Relaxed surfaces of BaRu2Ge2 (I4/mmm)

Miller indices refer to the conventional cell with roughly a = 4.3 Å, c = 11.1 Å. A slab's termination, or an adsorbate's site, needn't be the most stable one. Unless it was free, the lattice is the bulk crystal's, which may come from another functional.

A (100) slab (4 Ba, 8 Ge and 8 Ru atoms), relaxed in RPBE with the first 10 atoms held:
20
Lattice="4.4335 0 0 0 11.3173 0 0 0 22.4502" pbc="T T F"
Ge 2.217 1.771 10.117
Ru 0 2.829 10.117
Ba 2.217 5.659 10.117
Ru 0 8.488 10.117
Ge 2.217 9.547 10.117
Ba 0 0 12.333
Ru 2.217 2.829 12.333
Ge 0 3.888 12.333
Ge 0 7.429 12.333
Ru 2.217 8.488 12.333
Ba 0 0 7.813
Ge 0 3.904 7.888
Ge 0 7.414 7.888
Ru 2.217 2.899 8.02
Ru 2.217 8.419 8.02
Ru 0 2.76 14.431
Ru 0 8.557 14.431
Ge 2.217 1.755 14.562
Ba 2.217 5.659 14.637
Ge 2.217 9.562 14.562

A (100) slab (4 Ba, 8 Ge and 8 Ru atoms), relaxed in RPBE with the first 10 atoms held:
20
Lattice="4.4335 0 0 0 11.3173 0 0 0 22.4502" pbc="T T F"
Ba 0 0 6.563
Ge 0 3.904 6.638
Ge 0 7.414 6.638
Ru 2.217 2.899 6.77
Ru 2.217 8.419 6.77
Ge 2.217 1.771 8.867
Ru 0 2.829 8.867
Ba 2.217 5.659 8.867
Ru 0 8.488 8.867
Ge 2.217 9.547 8.867
Ru 2.217 2.918 11.041
Ge 0 4.035 11.02
Ge 0 7.283 11.02
Ru 2.217 8.4 11.041
Ba 0 0 11.215
Ru 0 2.874 13.121
Ru 0 8.444 13.121
Ge 2.217 1.897 13.283
Ge 2.217 9.421 13.283
Ba 2.217 5.659 13.416

A (100) slab with H added as an adsorbate (8 Ba, 16 Ge, 1 H and 16 Ru atoms), relaxed in RPBE with the first 20 atoms held:
41
Lattice="8.867 0 0 0 11.3173 0 0 0 22.4502" pbc="T T F"
Ba 0 0 6.563
Ba 4.433 0 6.563
Ge 0 3.904 6.638
Ge 4.433 3.904 6.638
Ge 0 7.414 6.638
Ge 4.433 7.414 6.638
Ru 2.217 2.899 6.77
Ru 6.65 2.899 6.77
Ru 2.217 8.419 6.77
Ru 6.65 8.419 6.77
Ge 2.217 1.771 8.867
Ge 6.65 1.771 8.867
Ru 0 2.829 8.867
Ru 4.433 2.829 8.867
Ba 2.217 5.659 8.867
Ba 6.65 5.659 8.867
Ru 0 8.488 8.867
Ru 4.433 8.488 8.867
Ge 2.217 9.547 8.867
Ge 6.65 9.547 8.867
Ru 2.212 2.939 11.028
Ru 6.657 2.941 11.028
Ge 0.002 4.093 10.994
Ge 4.434 4.08 11.001
Ge 0 7.257 11.005
Ge 4.433 7.258 11.01
Ru 2.218 8.395 11.035
Ru 6.648 8.395 11.035
Ba 0 11.234 11.17
Ba 4.435 11.315 11.228
Ru 4.434 2.892 13.099
Ru 0 8.446 13.094
Ru 4.431 8.458 13.095
Ge 2.182 1.899 13.249
Ru 0.005 3.002 13.157
Ge 6.689 1.907 13.25
Ge 2.213 9.395 13.29
Ge 6.653 9.387 13.294
Ba 6.669 5.627 13.446
Ba 2.189 5.62 13.455
H 0.019 4.049 14.474

A (100) slab with CO added as an adsorbate (8 Ba, 1 C, 16 Ge, 1 O and 16 Ru atoms), relaxed in RPBE with the first 20 atoms held:
42
Lattice="8.867 0 0 0 11.3173 0 0 0 22.4502" pbc="T T F"
Ba 0 0 6.563
Ba 4.433 0 6.563
Ge 0 3.904 6.638
Ge 4.433 3.904 6.638
Ge 0 7.414 6.638
Ge 4.433 7.414 6.638
Ru 2.217 2.899 6.77
Ru 6.65 2.899 6.77
Ru 2.217 8.419 6.77
Ru 6.65 8.419 6.77
Ge 2.217 1.771 8.867
Ge 6.65 1.771 8.867
Ru 0 2.829 8.867
Ru 4.433 2.829 8.867
Ba 2.217 5.659 8.867
Ba 6.65 5.659 8.867
Ru 0 8.488 8.867
Ru 4.433 8.488 8.867
Ge 2.217 9.547 8.867
Ge 6.65 9.547 8.867
Ru 2.219 2.932 11.03
Ru 6.648 2.934 11.031
Ge 0 4.062 11.006
Ge 4.433 4.083 11.003
Ge 0 7.245 11.002
Ge 4.433 7.215 10.991
Ru 2.239 8.375 11.036
Ru 6.628 8.374 11.037
Ba 8.865 0.01 11.226
Ba 4.435 0.085 11.165
Ru 0.002 2.87 13.092
Ru 4.431 2.875 13.084
Ru 0.001 8.457 13.071
Ru 4.431 8.388 13.172
Ge 2.22 1.935 13.282
Ge 6.647 1.948 13.286
Ge 2.219 9.383 13.276
Ge 6.647 9.37 13.282
Ba 2.21 5.685 13.498
Ba 6.651 5.686 13.498
C 4.419 7.533 14.788
O 4.406 6.755 15.71
